Relaxed structures from a DFT study of Li on Ta's site in Ta2O5 (C2/c)

They can include metastable forms and reference structures, such as a clean host or a free molecule. Learned potentials proposed many of the starting structures, and made any amorphous part.

A periodic cell (LiO50Ta19, charge -3, net moment 1 μB), relaxed in HSE06:
70
Lattice="6.4114 -7.3006 0.0282 -7.7548 -2.4335 5.341 -5.068 -7.3006 -5.3974" pbc="T T T"
Ta -0.651 -13.48 -4.127
Ta -3.625 -10.971 -3.972
O -5.484 -6.905 -4.03
Li -3.701 -6.144 -3.857
O -1.792 -10.081 -3.4
O -1.799 -14.957 -3.35
O 2.097 -11.854 -2.82
O -4.285 -9.468 -2.825
O -0.779 -12.432 -2.556
O -7.183 -10.002 -2.584
O -0.777 -7.586 -2.564
O -3.286 -11.803 -2.042
O 3.148 -9.371 -2.005
O -3.264 -6.981 -1.888
Ta -1.401 -10.968 -1.472
Ta -7.838 -8.516 -1.483
Ta -1.534 -6.087 -1.514
Ta -4.274 -13.361 -1.295
O -6.062 -12.756 -1.329
Ta 2.126 -10.973 -1.331
O 0.335 -10.227 -1.344
Ta -4.277 -8.475 -1.292
O -6.086 -7.808 -1.349
O 0.315 -5.422 -1.32
Ta 2.069 -6.054 -1.213
O -8.823 -11.869 -0.757
O -2.518 -14.292 -0.675
O -2.458 -9.395 -0.692
O 3.953 -6.953 -0.651
O -2.461 -4.511 -0.677
O -4.89 -14.914 -0.229
O -4.951 -9.974 -0.133
O 1.476 -7.592 -0.129
O -4.954 -5.114 -0.134
O 1.426 -2.706 -0.137
O -7.851 -14.358 0.095
O -1.447 -11.904 0.09
O -7.829 -9.458 0.081
O -1.443 -7.015 0.125
O -1.467 -2.172 0.093
O -10.259 -10.191 0.542
O -3.946 -12.48 0.661
O -3.968 -7.628 0.696
O 2.382 -5.184 0.655
O -3.94 -2.753 0.731
Ta -8.591 -10.94 1.191
Ta -2.116 -8.499 1.199
Ta -8.57 -6.097 1.244
Ta -2.143 -3.662 1.231
O -6.746 -11.623 1.271
O -0.335 -9.201 1.346
O -6.753 -6.742 1.305
Ta -4.997 -10.945 1.414
Ta 1.45 -8.534 1.449
Ta -4.991 -6.053 1.429
O -0.353 -4.319 1.356
O -3.125 -10.044 1.999
O -3.096 -5.21 1.987
O -9.398 -7.574 2.059
O 0.799 -6.986 2.514
O -5.633 -9.467 2.558
O -5.58 -4.608 2.584
O -2.119 -7.572 2.791
O -8.508 -5.07 2.763
O -4.634 -2.077 3.346
O -4.621 -6.972 3.358
Ta -2.801 -10.909 3.917
Ta -2.807 -6.113 3.94
O -1.015 -10.232 4.01
Ta -5.66 -3.578 4.174

A periodic cell (LiO50Ta19, charge -2, net moment 2 μB), relaxed in HSE06:
70
Lattice="6.4114 -7.3006 0.0282 -7.7548 -2.4335 5.341 -5.068 -7.3006 -5.3974" pbc="T T T"
Ta -0.661 -13.467 -4.132
Ta -3.624 -10.921 -4.021
O -5.496 -6.906 -4.046
Li -3.701 -6.282 -3.768
O -1.795 -10.078 -3.405
O -1.824 -14.935 -3.336
O 2.111 -11.873 -2.853
O -4.286 -9.46 -2.838
O -0.785 -12.418 -2.563
O -7.186 -10 -2.596
O -0.779 -7.591 -2.569
O -3.292 -11.773 -2.08
O 3.155 -9.385 -2.016
O -3.261 -6.999 -1.862
Ta -1.361 -10.935 -1.482
Ta -7.831 -8.531 -1.506
Ta -1.52 -6.106 -1.51
O -6.066 -12.727 -1.35
Ta 2.154 -11.002 -1.353
Ta -4.25 -13.215 -1.344
O 0.365 -10.226 -1.335
Ta -4.28 -8.494 -1.28
O -6.089 -7.814 -1.35
O 0.316 -5.412 -1.317
Ta 2.067 -6.036 -1.208
O -8.838 -11.872 -0.765
O -2.591 -14.309 -0.662
O -2.45 -9.402 -0.698
O 3.942 -6.953 -0.652
O -2.458 -4.516 -0.679
O -4.951 -5.13 -0.158
O 1.398 -2.707 -0.195
O -4.939 -10.004 -0.133
O 1.46 -7.555 -0.091
O -4.763 -14.836 -0.012
O -7.833 -14.359 0.085
O -1.499 -11.928 0.051
O -7.841 -9.451 0.073
O -1.437 -7.02 0.137
O -1.468 -2.177 0.082
O -10.282 -10.194 0.529
O -4.008 -12.565 0.644
O -3.968 -7.644 0.697
O 2.386 -5.16 0.651
O -3.946 -2.751 0.722
Ta -8.602 -10.926 1.171
Ta -2.113 -8.504 1.204
Ta -2.128 -3.67 1.214
O -6.761 -11.625 1.266
O -0.335 -9.216 1.339
O -6.749 -6.75 1.297
Ta -8.549 -6.102 1.259
Ta -5.024 -10.939 1.441
Ta 1.45 -8.555 1.445
Ta -4.978 -6.06 1.411
O -0.342 -4.32 1.358
O -3.134 -10.058 1.994
O -3.096 -5.213 1.974
O -9.387 -7.574 2.074
O -5.584 -4.603 2.55
O -5.653 -9.478 2.566
O 0.746 -7.059 2.637
O -2.115 -7.58 2.798
O -8.496 -5.054 2.757
O -4.632 -2.084 3.347
O -4.621 -6.969 3.351
Ta -2.793 -10.892 3.916
Ta -2.804 -6.111 3.928
O -1.009 -10.201 4.012
Ta -5.656 -3.584 4.138

A periodic cell (LiO50Ta19, charge +2), relaxed in HSE06:
70
Lattice="6.4114 -7.3006 0.0282 -7.7548 -2.4335 5.341 -5.068 -7.3006 -5.3974" pbc="T T T"
O 1.192 -13.656 -4.168
Ta -1.006 -13.347 -4.104
Ta -3.586 -10.749 -3.947
Li -3.132 -6.555 -3.707
O -1.754 -10.098 -3.368
O -1.793 -14.912 -3.325
O -4.279 -9.343 -2.879
O -0.78 -12.429 -2.552
O -7.179 -9.984 -2.566
O -0.815 -7.566 -2.566
O -3.27 -11.753 -2.034
O 3.108 -9.486 -2.008
O -3.29 -6.939 -1.837
Ta -1.374 -10.9 -1.382
O 0.439 -10.307 -1.366
Ta -7.842 -8.523 -1.445
O -6.083 -7.778 -1.399
Ta -1.487 -6.101 -1.436
O -6.044 -12.77 -1.28
Ta 2.08 -6.064 -1.266
O 0.328 -5.408 -1.314
Ta -4.17 -13.17 -1.236
Ta -4.304 -8.428 -1.228
Ta 2.202 -10.774 -0.867
O -8.813 -11.867 -0.771
O -2.432 -9.398 -0.694
O -2.594 -14.305 -0.647
O 3.966 -6.965 -0.627
O -2.463 -4.48 -0.618
O -4.927 -5.159 -0.193
O 1.431 -2.759 -0.22
O -5.198 -15.07 -0.121
O -4.926 -10.019 -0.148
O 1.475 -7.51 -0.036
O -7.85 -14.325 0.076
O -1.506 -11.934 0.093
O -7.796 -9.446 0.119
O -1.472 -2.166 0.143
O -1.454 -7.016 0.183
O -10.227 -10.264 0.518
O -6.134 -14.896 0.7
O -4.012 -12.585 0.69
O -3.976 -7.666 0.708
O 2.487 -5.156 0.717
O -4.002 -2.715 0.761
Ta -8.519 -10.952 1.199
Ta -2.155 -8.51 1.245
O -6.729 -11.693 1.28
O -0.36 -9.235 1.335
O -6.765 -6.792 1.3
Ta -8.577 -6.159 1.302
Ta -1.944 -3.671 1.285
Ta -5.004 -10.952 1.424
Ta -5.03 -6.075 1.426
O -0.235 -4.36 1.449
Ta 1.308 -8.408 1.562
O -3.154 -10.085 2.038
O -3.043 -5.204 1.984
O -9.544 -7.572 2.102
O -5.552 -4.593 2.513
O -5.679 -9.51 2.558
O 0.722 -6.996 2.672
O -2.102 -7.611 2.838
O -8.513 -5.092 2.786
O -4.619 -6.976 3.334
O -4.628 -2.059 3.347
Ta -2.766 -6.018 3.809
Ta -2.758 -10.907 3.917
O -1.001 -10.248 4.063
Ta -5.615 -3.605 4.131

A periodic cell (LiO50Ta19, charge +2, net moment 2 μB), relaxed in DD-RSH-CAM:
70
Lattice="6.4114 -7.3006 0.0282 -7.7548 -2.4335 5.341 -5.068 -7.3006 -5.3974" pbc="T T T"
Ta -0.922 -13.296 -4.159
O 1.178 -13.576 -4.147
Ta -3.57 -10.819 -3.946
Li -3.254 -6.483 -3.638
O -1.759 -10.06 -3.38
O -1.782 -14.891 -3.316
O -4.257 -9.397 -2.851
O -0.817 -12.396 -2.583
O -7.21 -9.97 -2.584
O -0.801 -7.575 -2.593
O -3.281 -11.761 -2.018
O 3.118 -9.498 -2.001
O -3.27 -6.981 -1.836
Ta -7.853 -8.495 -1.47
Ta -1.489 -6.117 -1.459
Ta -1.379 -10.93 -1.377
O 0.434 -10.341 -1.361
O -6.055 -12.772 -1.287
O -6.081 -7.858 -1.343
Ta 2.085 -6.061 -1.26
O 0.328 -5.441 -1.316
Ta -4.209 -13.178 -1.223
Ta -4.274 -8.48 -1.238
Ta 2.204 -10.775 -0.865
O -8.844 -11.814 -0.777
O -2.571 -14.29 -0.652
O -2.428 -9.411 -0.673
O 3.965 -6.982 -0.629
O -2.472 -4.503 -0.623
O -4.912 -5.167 -0.201
O -5.125 -15.068 -0.103
O -4.904 -10.035 -0.128
O 1.484 -7.528 -0.059
O 1.497 -2.636 -0.129
O -8.044 -14.277 0.038
O -1.493 -11.938 0.095
O -7.978 -9.471 0.094
O -1.488 -2.193 0.133
O -1.454 -7.03 0.166
O -10.286 -10.187 0.561
O -3.987 -12.574 0.686
O -3.97 -7.679 0.692
O 2.433 -5.188 0.721
O -4.006 -2.713 0.748
O -5.947 -14.853 0.828
Ta -8.42 -11.012 1.218
Ta -2.109 -8.499 1.24
O -6.683 -11.676 1.317
O -6.755 -6.777 1.284
Ta -8.567 -6.166 1.293
Ta -1.987 -3.692 1.296
O -0.333 -9.188 1.365
Ta -4.991 -6.13 1.376
O -0.255 -4.323 1.426
Ta -4.92 -10.926 1.453
Ta 1.355 -8.36 1.556
O -3.143 -10.082 2.042
O -3.096 -5.188 1.984
O -9.522 -7.577 2.112
O -5.609 -4.61 2.456
O -5.657 -9.514 2.569
O 0.74 -6.981 2.67
O -2.145 -7.573 2.81
O -8.53 -5.091 2.763
O -4.663 -6.966 3.3
O -4.646 -2.07 3.34
Ta -2.749 -10.933 3.942
Ta -2.799 -6.053 3.87
O -0.99 -10.301 4.04
Ta -5.601 -3.651 3.989

A periodic cell (LiO50Ta19, charge +1, net moment 1 μB), relaxed in DD-RSH-CAM:
70
Lattice="6.4114 -7.3006 0.0282 -7.7548 -2.4335 5.341 -5.068 -7.3006 -5.3974" pbc="T T T"
O 1.181 -13.594 -4.13
Ta -0.921 -13.307 -4.146
Ta -3.564 -10.81 -3.957
Li -3.171 -6.575 -3.719
O -1.761 -10.085 -3.372
O -1.784 -14.886 -3.336
O -4.255 -9.401 -2.847
O -0.804 -12.403 -2.574
O -7.193 -9.963 -2.6
O -0.829 -7.556 -2.6
O -3.28 -11.773 -2.015
O 3.096 -9.5 -2.019
O -3.279 -6.965 -1.848
Ta -7.843 -8.502 -1.473
Ta -1.503 -6.113 -1.453
Ta -1.384 -10.915 -1.393
O 0.431 -10.334 -1.363
O -6.072 -7.817 -1.395
O -6.041 -12.78 -1.277
O 0.323 -5.447 -1.313
Ta -4.197 -13.185 -1.218
Ta -4.291 -8.457 -1.238
Ta 2.079 -6.066 -1.245
Ta 2.195 -10.775 -0.865
O -8.813 -11.837 -0.791
O -2.426 -9.405 -0.685
O -2.569 -14.292 -0.645
O 3.959 -6.987 -0.628
O -2.481 -4.498 -0.63
O -4.921 -5.146 -0.174
O 1.458 -2.75 -0.189
O -5.116 -15.077 -0.068
O -4.907 -10.007 -0.121
O -8.03 -14.301 0.037
O 1.477 -7.533 -0.049
O -1.502 -11.93 0.083
O -7.821 -9.446 0.077
O -1.502 -2.201 0.11
O -1.46 -7.026 0.158
O -10.228 -10.263 0.509
O -3.999 -12.565 0.685
O -3.969 -7.658 0.69
O 2.439 -5.2 0.731
O -4.011 -2.711 0.746
O -5.944 -14.87 0.857
Ta -8.53 -10.942 1.172
Ta -2.154 -8.502 1.242
O -6.728 -11.649 1.271
O -6.756 -6.752 1.301
Ta -8.567 -6.155 1.287
Ta -1.975 -3.696 1.292
Ta -5 -10.943 1.44
O -0.352 -9.179 1.357
Ta -5.004 -6.071 1.437
O -0.254 -4.332 1.437
Ta 1.335 -8.38 1.567
O -3.15 -10.071 2.046
O -3.065 -5.193 1.983
O -9.512 -7.562 2.106
O -5.554 -4.601 2.529
O -5.665 -9.52 2.585
O 0.737 -6.991 2.678
O -2.13 -7.579 2.809
O -8.533 -5.077 2.757
O -4.648 -6.986 3.307
O -4.629 -2.059 3.336
Ta -2.759 -10.923 3.923
Ta -2.783 -6.059 3.884
O -1.002 -10.29 4.068
Ta -5.606 -3.605 4.127

A periodic cell (LiO50Ta19), relaxed in DD-RSH-CAM:
70
Lattice="6.4114 -7.3006 0.0282 -7.7548 -2.4335 5.341 -5.068 -7.3006 -5.3974" pbc="T T T"
Ta -0.888 -13.279 -4.145
O 1.896 -12.459 -3.992
Ta -3.609 -10.804 -4.008
O 1.117 -13.618 -3.917
Li -3.33 -6.647 -3.724
O -1.746 -14.869 -3.377
O -1.77 -10.034 -3.404
O -4.246 -9.369 -2.874
O 1.945 -11.853 -2.783
O -7.201 -9.94 -2.651
O -0.852 -12.341 -2.587
O -0.797 -7.539 -2.629
O -3.306 -11.719 -2.092
O 3.158 -9.407 -2.03
O -3.235 -6.976 -1.866
Ta -7.827 -8.5 -1.512
Ta -1.471 -6.084 -1.496
Ta -1.37 -10.835 -1.43
O -6.068 -7.799 -1.403
Ta -4.121 -13.173 -1.333
O -5.982 -12.844 -1.285
O 0.382 -10.205 -1.274
Ta -4.28 -8.441 -1.261
Ta 2.113 -6.04 -1.272
O 0.357 -5.425 -1.333
Ta 2.169 -10.908 -1.183
O -8.788 -11.829 -0.799
O -2.588 -14.304 -0.664
O -2.435 -9.36 -0.702
O -2.442 -4.488 -0.684
O 3.986 -6.932 -0.649
O -4.894 -9.992 -0.151
O 1.461 -2.699 -0.222
O 1.508 -7.502 -0.085
O -4.911 -5.105 -0.144
O -7.941 -14.293 0.043
O -1.524 -11.901 0.018
O -7.801 -9.432 0.04
O -1.432 -6.997 0.131
O -1.452 -2.136 0.072
O -10.216 -10.195 0.467
O -3.997 -12.574 0.634
O -3.959 -2.73 0.596
O -3.953 -7.627 0.671
O 2.449 -5.14 0.69
Ta -8.531 -10.923 1.141
Ta -2.121 -8.459 1.209
Ta -2.073 -3.642 1.201
O -6.715 -11.603 1.258
O -0.324 -9.154 1.322
O -6.737 -6.709 1.273
Ta -8.551 -6.105 1.252
Ta -4.969 -10.937 1.408
Ta 1.422 -8.481 1.447
Ta -4.979 -6.046 1.431
O -0.303 -4.257 1.357
O -3.124 -10.03 1.993
O -3.055 -5.174 1.976
O -9.41 -7.54 2.085
O -5.624 -9.484 2.549
O -5.551 -4.58 2.521
O 0.824 -7.034 2.635
O -8.503 -5.023 2.717
O -2.11 -7.557 2.789
O -4.609 -6.956 3.31
O -4.598 -2.063 3.289
Ta -2.762 -10.878 3.892
Ta -2.744 -6.051 3.887
O -0.98 -10.22 4.037
Ta -5.608 -3.569 4.096

A periodic cell (LiO50Ta19, charge -1, net moment 1 μB), relaxed in DD-RSH-CAM:
70
Lattice="6.4114 -7.3006 0.0282 -7.7548 -2.4335 5.341 -5.068 -7.3006 -5.3974" pbc="T T T"
O 1 -13.91 -4.235
Ta -0.95 -13.302 -4.139
Ta -3.655 -10.839 -3.986
Li -3.358 -6.173 -3.658
O -1.774 -10.073 -3.378
O -1.771 -14.897 -3.349
O 2.159 -11.877 -2.797
O -4.25 -9.409 -2.845
O -0.811 -12.405 -2.571
O -7.18 -9.97 -2.594
O -0.78 -7.577 -2.578
O -3.303 -11.771 -2.097
O 3.164 -9.378 -2.033
O -3.228 -6.993 -1.852
Ta -7.828 -8.528 -1.483
Ta -1.467 -6.103 -1.467
Ta -1.352 -10.86 -1.436
O -6.064 -7.811 -1.398
Ta -4.135 -13.216 -1.325
O -5.997 -12.873 -1.263
Ta 2.195 -10.999 -1.321
O 0.382 -10.251 -1.311
Ta -4.272 -8.45 -1.25
Ta 2.107 -6.077 -1.285
O 0.351 -5.44 -1.316
O -8.791 -11.846 -0.78
O -2.425 -9.385 -0.693
O 3.945 -6.947 -0.673
O -2.426 -4.508 -0.663
O -2.592 -14.326 -0.648
O 1.46 -2.716 -0.19
O -4.891 -10.007 -0.145
O 1.498 -7.538 -0.081
O -4.905 -5.117 -0.125
O -1.517 -11.932 0.019
O -7.986 -14.287 0.096
O -7.809 -9.438 0.077
O -1.465 -2.149 0.082
O -1.429 -7.02 0.15
O -5.964 -15.721 0.283
O -10.224 -10.211 0.513
O -3.997 -12.592 0.637
O -3.95 -7.645 0.682
O 2.41 -5.18 0.698
O -3.923 -2.727 0.742
Ta -8.573 -10.931 1.18
Ta -2.119 -8.493 1.229
Ta -2.137 -3.635 1.225
O -6.731 -11.61 1.25
O -0.329 -9.189 1.333
O -6.731 -6.722 1.286
Ta -8.543 -6.126 1.25
Ta -4.986 -10.976 1.402
Ta 1.436 -8.537 1.445
Ta -4.968 -6.047 1.432
O -0.335 -4.262 1.366
O -3.125 -10.046 1.989
O -3.059 -5.199 2.002
O -9.378 -7.589 2.076
O -5.643 -9.496 2.527
O -5.543 -4.604 2.554
O 0.813 -7.072 2.659
O -8.527 -5.062 2.724
O -2.123 -7.581 2.806
O -4.615 -6.984 3.334
O -4.603 -2.076 3.34
Ta -2.795 -10.91 3.896
Ta -2.76 -6.085 3.923
O -0.987 -10.297 3.986
Ta -5.608 -3.587 4.129

A periodic cell (LiO50Ta19, charge -2), relaxed in DD-RSH-CAM:
70
Lattice="6.4114 -7.3006 0.0282 -7.7548 -2.4335 5.341 -5.068 -7.3006 -5.3974" pbc="T T T"
Ta -0.667 -13.467 -4.164
O -5.503 -6.873 -4.051
Li -3.716 -6.3 -4.098
Ta -3.614 -10.979 -3.93
O -1.808 -14.956 -3.355
O -1.749 -10.041 -3.377
O -3.534 -4.551 -2.851
O -4.272 -9.474 -2.811
O -0.837 -7.435 -2.681
O -0.749 -12.459 -2.57
O -7.203 -9.97 -2.606
O -3.184 -11.774 -2.081
O 3.139 -9.355 -1.976
O -3.261 -7.022 -1.823
Ta -1.459 -10.993 -1.57
O 0.457 -10.42 -1.495
Ta -7.845 -8.47 -1.496
O -6.129 -12.678 -1.388
O -6.08 -7.837 -1.353
Ta -1.563 -6.151 -1.399
O 0.272 -5.439 -1.38
Ta -4.286 -8.508 -1.271
Ta 2.216 -10.925 -1.154
Ta 2.032 -6.037 -1.207
Ta -4.428 -13.55 -1.116
O -8.838 -11.865 -0.756
O -2.423 -9.409 -0.682
O 3.937 -6.966 -0.659
O -2.453 -14.27 -0.617
O -2.415 -4.551 -0.571
O -5.024 -14.917 -0.263
O -4.911 -5.163 -0.163
O -4.931 -9.973 -0.094
O 1.462 -7.571 -0.115
O 1.462 -2.704 -0.103
O -7.825 -9.463 0.034
O -7.899 -14.346 0.078
O -1.44 -11.828 0.125
O -1.471 -2.194 0.106
O -1.427 -7.05 0.163
O -10.261 -10.185 0.495
O -3.968 -12.468 0.628
O 2.367 -5.178 0.628
O -3.946 -2.787 0.584
O -3.959 -7.649 0.712
Ta -8.594 -10.898 1.131
Ta -8.532 -5.921 1.149
Ta -2.143 -8.569 1.24
O -6.757 -11.602 1.286
O -0.341 -9.197 1.342
O -6.802 -6.722 1.306
Ta -2.091 -3.682 1.276
Ta -5.031 -10.924 1.45
Ta -4.998 -6.088 1.434
O -0.33 -4.325 1.375
Ta 1.407 -8.448 1.503
O -3.127 -10.068 2.024
O -3.127 -5.203 1.993
O -9.924 -7.34 2.22
O 0.789 -7.01 2.54
O -5.636 -9.467 2.57
O -5.584 -4.633 2.552
O -2.15 -7.577 2.78
O -8.545 -5.066 2.752
O -4.662 -6.984 3.324
O -4.625 -2.107 3.304
Ta -2.794 -6.097 3.922
Ta -2.803 -10.915 3.96
O -1.014 -10.286 4.004
Ta -5.655 -3.624 4.15

A periodic cell (LiO50Ta19, charge -4), relaxed in DD-RSH-CAM:
70
Lattice="6.4114 -7.3006 0.0282 -7.7548 -2.4335 5.341 -5.068 -7.3006 -5.3974" pbc="T T T"
Ta -0.657 -13.468 -4.146
O -5.505 -6.892 -4.039
Li -3.705 -6.099 -3.952
Ta -3.64 -11.008 -3.912
O -1.777 -10.063 -3.403
O -1.789 -14.953 -3.348
O 2.119 -11.867 -2.777
O -4.279 -9.461 -2.814
O -0.769 -12.434 -2.579
O -7.18 -9.981 -2.614
O -0.792 -7.568 -2.59
O -3.25 -11.779 -2.09
O 3.146 -9.377 -2.014
O -3.256 -6.993 -1.881
Ta -1.46 -11.007 -1.496
Ta -7.849 -8.504 -1.477
Ta -1.552 -6.079 -1.526
O -6.103 -12.691 -1.376
O 0.309 -10.271 -1.365
Ta 2.097 -10.961 -1.314
Ta -4.274 -8.48 -1.288
O -6.077 -7.844 -1.348
O 0.312 -5.461 -1.33
Ta 2.069 -6.053 -1.212
Ta -4.386 -13.56 -1.131
O -8.822 -11.876 -0.751
O -2.416 -14.267 -0.664
O -2.46 -9.393 -0.683
O 3.953 -6.964 -0.66
O -2.465 -4.52 -0.675
O -4.98 -14.923 -0.252
O -4.925 -9.967 -0.109
O 1.491 -7.583 -0.108
O -4.943 -5.102 -0.107
O 1.458 -2.694 -0.087
O -7.881 -14.36 0.065
O -1.461 -11.889 0.093
O -7.824 -9.477 0.058
O -1.45 -7.021 0.105
O -1.479 -2.177 0.065
O -10.233 -10.19 0.534
O 2.367 -5.181 0.631
O -3.956 -12.503 0.659
O -3.962 -7.617 0.688
O -3.937 -2.741 0.728
Ta -8.588 -10.944 1.188
Ta -2.108 -8.492 1.181
Ta -8.541 -6.095 1.224
Ta -2.161 -3.635 1.225
O -6.732 -11.6 1.274
O -0.336 -9.175 1.346
O -6.738 -6.72 1.32
O -0.364 -4.288 1.329
Ta -4.988 -10.942 1.422
Ta -4.974 -6.051 1.446
Ta 1.446 -8.496 1.483
O -3.12 -10.038 2.001
O -3.106 -5.196 1.991
O -9.374 -7.552 2.062
O -5.619 -9.484 2.571
O 0.818 -7.025 2.553
O -5.568 -4.621 2.603
O -8.523 -5.057 2.737
O -2.139 -7.554 2.761
O -4.636 -6.986 3.339
O -4.611 -2.1 3.35
Ta -2.797 -10.914 3.9
Ta -2.773 -6.089 3.926
O -1.011 -10.274 4.011
Ta -5.656 -3.617 4.203

A periodic cell (LiO50Ta19, charge -3, net moment 1 μB), relaxed in DD-RSH-CAM:
70
Lattice="6.4114 -7.3006 0.0282 -7.7548 -2.4335 5.341 -5.068 -7.3006 -5.3974" pbc="T T T"
Ta -0.664 -13.473 -4.134
Ta -3.625 -10.961 -3.969
O -5.5 -6.877 -4.027
Li -3.708 -6.145 -3.847
O -1.794 -10.072 -3.396
O -1.801 -14.951 -3.341
O 2.111 -11.865 -2.791
O -4.272 -9.475 -2.807
O -0.799 -12.419 -2.576
O -7.198 -9.991 -2.601
O -0.795 -7.577 -2.586
O -3.289 -11.808 -2.052
O 3.15 -9.377 -2.012
O -3.261 -6.994 -1.885
Ta -1.404 -10.968 -1.48
Ta -7.841 -8.519 -1.487
Ta -1.54 -6.092 -1.523
Ta -4.264 -13.361 -1.29
O -6.057 -12.795 -1.325
Ta 2.131 -10.974 -1.321
O 0.334 -10.256 -1.343
Ta -4.275 -8.48 -1.283
O -6.085 -7.84 -1.349
O 0.314 -5.458 -1.322
Ta 2.069 -6.059 -1.207
O -8.821 -11.881 -0.752
O -2.517 -14.296 -0.669
O -2.458 -9.4 -0.684
O -2.461 -4.519 -0.668
O 3.951 -6.962 -0.646
O -4.881 -14.912 -0.21
O -4.935 -9.966 -0.113
O 1.49 -7.582 -0.108
O -4.94 -5.104 -0.115
O 1.438 -2.698 -0.125
O -7.872 -14.367 0.076
O -1.464 -11.911 0.068
O -7.839 -9.47 0.061
O -1.455 -7.023 0.11
O -1.482 -2.179 0.074
O -10.246 -10.199 0.526
O 2.37 -5.171 0.646
O -3.946 -12.475 0.654
O -3.965 -7.62 0.691
O -3.939 -2.743 0.729
Ta -8.588 -10.941 1.182
Ta -2.117 -8.492 1.193
Ta -8.57 -6.09 1.237
Ta -2.147 -3.655 1.225
O -6.74 -11.595 1.273
O -0.333 -9.169 1.347
O -6.752 -6.71 1.304
Ta -4.991 -10.94 1.421
Ta -4.986 -6.051 1.434
O -0.354 -4.286 1.356
Ta 1.454 -8.531 1.458
O -3.124 -10.034 2.005
O -3.095 -5.2 1.993
O -9.385 -7.557 2.071
O 0.814 -6.995 2.537
O -5.619 -9.477 2.576
O -5.564 -4.619 2.596
O -8.522 -5.056 2.742
O -2.132 -7.562 2.773
O -4.634 -2.085 3.34
O -4.62 -6.979 3.351
Ta -2.803 -10.911 3.909
Ta -2.808 -6.119 3.933
O -1.014 -10.265 4.011
Ta -5.657 -3.586 4.174

A periodic cell (LiO50Ta19, charge -2, net moment 2 μB), relaxed in DD-RSH-CAM:
70
Lattice="6.4114 -7.3006 0.0282 -7.7548 -2.4335 5.341 -5.068 -7.3006 -5.3974" pbc="T T T"
Ta -0.69 -13.459 -4.151
Ta -3.626 -10.909 -4.027
O -5.541 -6.906 -4.038
Li -3.772 -6.37 -3.645
O -1.799 -10.066 -3.409
O -1.833 -14.919 -3.322
O 2.122 -11.886 -2.817
O -4.264 -9.444 -2.837
O -0.812 -12.394 -2.597
O -7.203 -9.971 -2.606
O -0.816 -7.574 -2.602
O -3.319 -11.786 -2.096
O 3.16 -9.392 -2.031
O -3.267 -7.003 -1.862
Ta -1.35 -10.926 -1.497
Ta -7.832 -8.51 -1.503
Ta -1.529 -6.108 -1.519
Ta -4.192 -13.224 -1.315
O -6.037 -12.799 -1.311
Ta 2.17 -11.004 -1.334
O 0.371 -10.248 -1.335
Ta -4.277 -8.511 -1.268
O -6.081 -7.841 -1.339
O 0.314 -5.451 -1.329
Ta 2.07 -6.04 -1.214
O -8.819 -11.881 -0.764
O -2.444 -9.402 -0.699
O 3.94 -6.96 -0.653
O -2.46 -4.516 -0.67
O -2.575 -14.307 -0.643
O 1.399 -2.703 -0.199
O -4.912 -10.015 -0.129
O 1.481 -7.535 -0.074
O -4.928 -5.113 -0.132
O -4.882 -14.95 0.038
O -1.517 -11.925 0.013
O -7.855 -14.372 0.061
O -7.845 -9.453 0.057
O -1.441 -7.025 0.12
O -1.482 -2.181 0.052
O -10.271 -10.207 0.504
O -3.998 -12.557 0.645
O 2.371 -5.143 0.634
O -3.961 -7.641 0.688
O -3.944 -2.728 0.728
Ta -8.597 -10.922 1.151
Ta -2.111 -8.498 1.193
Ta -8.542 -6.093 1.243
Ta -2.136 -3.645 1.218
O -6.753 -11.601 1.27
O -0.334 -9.188 1.336
O -6.737 -6.711 1.286
Ta -5.017 -10.942 1.449
Ta -4.965 -6.059 1.417
O -0.349 -4.268 1.359
Ta 1.448 -8.534 1.456
O -3.133 -10.038 2.005
O -3.077 -5.198 1.983
O -9.374 -7.544 2.083
O -5.643 -9.488 2.573
O -5.558 -4.61 2.555
O 0.769 -7.076 2.669
O -8.502 -5.022 2.717
O -2.122 -7.57 2.775
O -4.615 -6.979 3.338
O -4.634 -2.086 3.348
Ta -2.785 -10.892 3.9
Ta -2.783 -6.108 3.919
O -1 -10.22 4.009
Ta -5.648 -3.596 4.126

A periodic cell (LiO50Ta19, charge +2), relaxed in DD-RSH-CAM:
70
Lattice="6.4114 -7.3006 0.0282 -7.7548 -2.4335 5.341 -5.068 -7.3006 -5.3974" pbc="T T T"
O 1.189 -13.641 -4.159
Ta -1.02 -13.34 -4.12
Ta -3.579 -10.742 -3.938
Li -3.109 -6.571 -3.704
O -1.755 -10.086 -3.362
O -1.795 -14.894 -3.312
O -4.267 -9.351 -2.861
O -0.783 -12.412 -2.582
O -7.192 -9.966 -2.591
O -0.837 -7.555 -2.59
O -3.271 -11.763 -2.045
O 3.103 -9.495 -2.012
O -3.288 -6.949 -1.839
Ta -7.847 -8.527 -1.455
Ta -1.374 -10.908 -1.392
O 0.438 -10.333 -1.357
O -6.082 -7.812 -1.387
Ta -1.497 -6.107 -1.442
O -6.04 -12.786 -1.285
Ta 2.079 -6.07 -1.262
O 0.325 -5.443 -1.317
Ta -4.168 -13.168 -1.239
Ta -4.3 -8.432 -1.216
Ta 2.204 -10.771 -0.858
O -8.809 -11.886 -0.76
O -2.426 -9.408 -0.687
O -2.601 -14.307 -0.64
O 3.969 -6.975 -0.618
O -2.471 -4.489 -0.611
O -4.915 -5.145 -0.16
O 1.443 -2.746 -0.2
O -5.223 -15.065 -0.093
O -4.906 -10.012 -0.129
O 1.493 -7.499 -0.018
O -7.833 -14.358 0.053
O -1.52 -11.947 0.068
O -7.811 -9.455 0.097
O -1.487 -2.18 0.12
O -1.464 -7.025 0.166
O -10.218 -10.262 0.506
O -6.143 -14.918 0.71
O -4.012 -12.575 0.678
O -3.974 -7.659 0.698
O 2.486 -5.149 0.712
O -4.006 -2.701 0.751
Ta -8.518 -10.949 1.188
Ta -2.158 -8.506 1.236
O -6.724 -11.661 1.279
O -0.36 -9.2 1.341
O -6.765 -6.758 1.305
Ta -8.579 -6.153 1.295
Ta -1.952 -3.67 1.278
Ta -4.997 -10.948 1.433
Ta -5.025 -6.073 1.439
O -0.239 -4.323 1.448
Ta 1.312 -8.401 1.569
O -3.156 -10.073 2.049
O -3.036 -5.194 1.998
O -9.534 -7.558 2.112
O -5.537 -4.604 2.532
O -5.671 -9.518 2.574
O 0.734 -7 2.685
O -2.115 -7.596 2.815
O -8.531 -5.075 2.761
O -4.619 -6.988 3.329
O -4.631 -2.065 3.339
Ta -2.761 -6.026 3.813
Ta -2.758 -10.913 3.914
O -0.999 -10.278 4.064
Ta -5.611 -3.613 4.134
